Relaxed structures: Ba4SiGe

Films of Ba4SiGe with (11-20) faces were cut to different thicknesses. Each has the bulk's composition, and bare surfaces. Indices refer to the conventional cell of the ordered crystal (R-3m). On the cubic axes of the simpler crystal in which Si and Ge aren't told apart, (11-20) is of the type {110}. The in-plane lattice was held at the bulk's, and all atoms relaxed.

The (11-20) surface of Ba4SiGe (R-3m), 5.5 Å film, relaxed in r2SCAN:
12
Lattice="9.7993 -0.0043 0 -3.27 9.2497 0 0 0 15.7715" pbc="T T F"
Ba 8.021 1.247 6.447
Ba 5.029 3.364 6.447
Ba 1.5 5.882 6.447
Ba -1.491 7.998 6.447
Ge -1.635 4.625 6.95
Si 4.9 -0.002 6.962
Ge 0 0 8.822
Si 3.265 4.623 8.809
Ba 3.135 1.257 9.324
Ba 0.144 3.374 9.325
Ba 6.386 5.872 9.325
Ba 3.394 7.988 9.324

The (11-20) surface of Ba4SiGe (R-3m), 5.5 Å film, relaxed in PBEsol:
12
Lattice="9.5926 -0.0067 0 -3.2033 9.0612 0 0 0 15.7715" pbc="T T F"
Ba 4.911 3.289 6.442
Ba 1.478 5.765 6.442
Ba 7.855 1.208 6.457
Ba -1.466 7.847 6.457
Ge -1.602 4.531 6.945
Si 4.796 -0.003 6.98
Ge 0 0 8.827
Si 3.195 4.527 8.792
Ba 3.08 1.235 9.329
Ba 0.136 3.316 9.315
Ba 6.253 5.739 9.315
Ba 3.309 7.82 9.329

The (11-20) surface of Ba4SiGe (R-3m), 5.5 Å film, relaxed in r2SCAN+D3(BJ)-ATM:
12
Lattice="9.7421 -0.0041 0 -3.2507 9.1952 0 0 0 15.7715" pbc="T T F"
Ba 7.981 1.235 6.436
Ba 4.993 3.348 6.436
Ba 1.499 5.843 6.436
Ba -1.49 7.956 6.436
Ge -1.625 4.598 6.942
Si 4.871 -0.002 6.955
Ge 0 0 8.829
Si 3.246 4.596 8.817
Ba 3.124 1.245 9.335
Ba 0.136 3.358 9.335
Ba 6.356 5.833 9.335
Ba 3.367 7.946 9.335

The (11-20) surface of Ba4SiGe (R-3m), 8.3 Å film, relaxed in r2SCAN:
18
Lattice="9.7993 -0.0043 0 -3.27 9.2497 0 0 0 18.543" pbc="T T F"
Ba 8.061 1.216 6.479
Ba 4.988 3.389 6.487
Ba 1.542 5.856 6.487
Ba -1.532 8.03 6.479
Si 4.9 -0.002 6.627
Ge -1.635 4.625 6.614
Ge 0 0 9.272
Ba 3.245 1.176 9.272
Ba 0.033 3.448 9.272
Si 3.265 4.623 9.272
Ba 6.496 5.797 9.272
Ba 3.285 8.07 9.272
Si 4.9 -0.002 11.916
Ge -1.635 4.625 11.929
Ba 8.061 1.216 12.064
Ba 4.988 3.389 12.056
Ba 1.542 5.856 12.056
Ba -1.532 8.03 12.064

The (11-20) surface of Ba4SiGe (R-3m), 8.3 Å film, relaxed in PBEsol:
18
Lattice="9.5926 -0.0067 0 -3.2033 9.0612 0 0 0 18.543" pbc="T T F"
Ba 7.892 1.184 6.54
Ba -1.503 7.871 6.54
Ba 4.873 3.318 6.554
Ge -1.602 4.531 6.64
Ba 1.516 5.737 6.554
Si 4.796 -0.003 6.662
Ge 0 0 9.272
Ba 3.174 1.157 9.272
Ba 0.038 3.376 9.272
Si 3.195 4.527 9.272
Ba 6.351 5.679 9.272
Ba 3.215 7.898 9.272
Si 4.796 -0.003 11.881
Ge -1.602 4.531 11.903
Ba 7.892 1.184 12.003
Ba 4.873 3.318 11.989
Ba 1.516 5.737 11.989
Ba -1.503 7.871 12.003

The (11-20) surface of Ba4SiGe (R-3m), 8.3 Å film, relaxed in r2SCAN+D3(BJ)-ATM:
18
Lattice="9.7421 -0.0041 0 -3.2507 9.1952 0 0 0 18.543" pbc="T T F"
Ba 8.021 1.204 6.475
Ba 4.951 3.374 6.483
Ba 1.54 5.817 6.483
Ba -1.53 7.987 6.475
Si 4.871 -0.002 6.624
Ge -1.625 4.598 6.612
Ge 0 0 9.272
Ba 3.228 1.167 9.272
Ba 0.031 3.429 9.272
Si 3.246 4.596 9.272
Ba 6.461 5.762 9.272
Ba 3.263 8.024 9.272
Si 4.871 -0.002 11.919
Ge -1.625 4.598 11.931
Ba 8.021 1.204 12.068
Ba 4.951 3.374 12.06
Ba 1.54 5.817 12.06
Ba -1.53 7.987 12.068

The (11-20) surface of Ba4SiGe (R-3m), 11.1 Å film, relaxed in r2SCAN:
24
Lattice="9.7993 -0.0043 0 -3.27 9.2497 0 0 0 21.3145" pbc="T T F"
Ba 8.056 1.22 6.447
Ba -1.526 8.026 6.447
Ba 4.993 3.386 6.457
Ba 1.537 5.86 6.457
Si 4.9 -0.002 6.741
Ge -1.635 4.625 6.725
Ge 0 0 9.033
Si 3.265 4.623 9.038
Ba 3.233 1.184 9.31
Ba 0.045 3.44 9.305
Ba 6.484 5.806 9.305
Ba 3.296 8.062 9.31
Ba 8.119 1.181 12.009
Ba 4.931 3.437 12.005
Ba 1.598 5.809 12.005
Ba -1.59 8.064 12.009
Si 4.9 -0.002 12.277
Ge -1.635 4.625 12.281
Ge 0 0 14.59
Si 3.265 4.623 14.574
Ba 3.172 1.235 14.858
Ba 0.109 3.401 14.867
Ba 6.421 5.845 14.867
Ba 3.358 8.011 14.858

The (11-20) surface of Ba4SiGe (R-3m), 11.1 Å film, relaxed in PBEsol:
24
Lattice="9.5926 -0.0067 0 -3.2033 9.0612 0 0 0 21.3145" pbc="T T F"
Ba 7.886 1.186 6.516
Ba 4.876 3.313 6.535
Ba 1.513 5.741 6.535
Ba -1.497 7.868 6.516
Si 4.796 -0.003 6.815
Ge -1.602 4.531 6.787
Ge 0 0 9.052
Si 3.195 4.527 9.063
Ba 0.048 3.368 9.348
Ba 6.341 5.687 9.348
Ba 3.165 1.162 9.359
Ba 3.224 7.893 9.359
Ba 7.943 1.156 11.966
Ba 4.826 3.362 11.955
Ba 1.564 5.692 11.955
Ba -1.554 7.898 11.966
Si 4.796 -0.003 12.251
Ge -1.602 4.531 12.262
Ge 0 0 14.528
Si 3.195 4.527 14.5
Ba 3.115 1.211 14.779
Ba 0.105 3.338 14.799
Ba 6.284 5.717 14.799
Ba 3.274 7.844 14.779

The (11-20) surface of Ba4SiGe (R-3m), 11.1 Å film, relaxed in r2SCAN+D3(BJ)-ATM:
24
Lattice="9.7421 -0.0041 0 -3.2507 9.1952 0 0 0 21.3145" pbc="T T F"
Ba 8.015 1.209 6.45
Ba -1.524 7.982 6.45
Ba 4.958 3.371 6.46
Ba 1.534 5.82 6.46
Si 4.871 -0.002 6.746
Ge -1.625 4.598 6.731
Ge 0 0 9.042
Si 3.246 4.596 9.047
Ba 3.216 1.176 9.319
Ba 0.043 3.421 9.316
Ba 6.448 5.77 9.316
Ba 3.275 8.015 9.319
Ba 8.074 1.173 11.998
Ba 4.9 3.418 11.995
Ba 1.591 5.773 11.995
Ba -1.582 8.018 11.998
Si 4.871 -0.002 12.268
Ge -1.625 4.598 12.273
Ge 0 0 14.583
Si 3.246 4.596 14.569
Ba 3.159 1.223 14.855
Ba 0.102 3.385 14.865
Ba 6.39 5.806 14.865
Ba 3.332 7.968 14.855
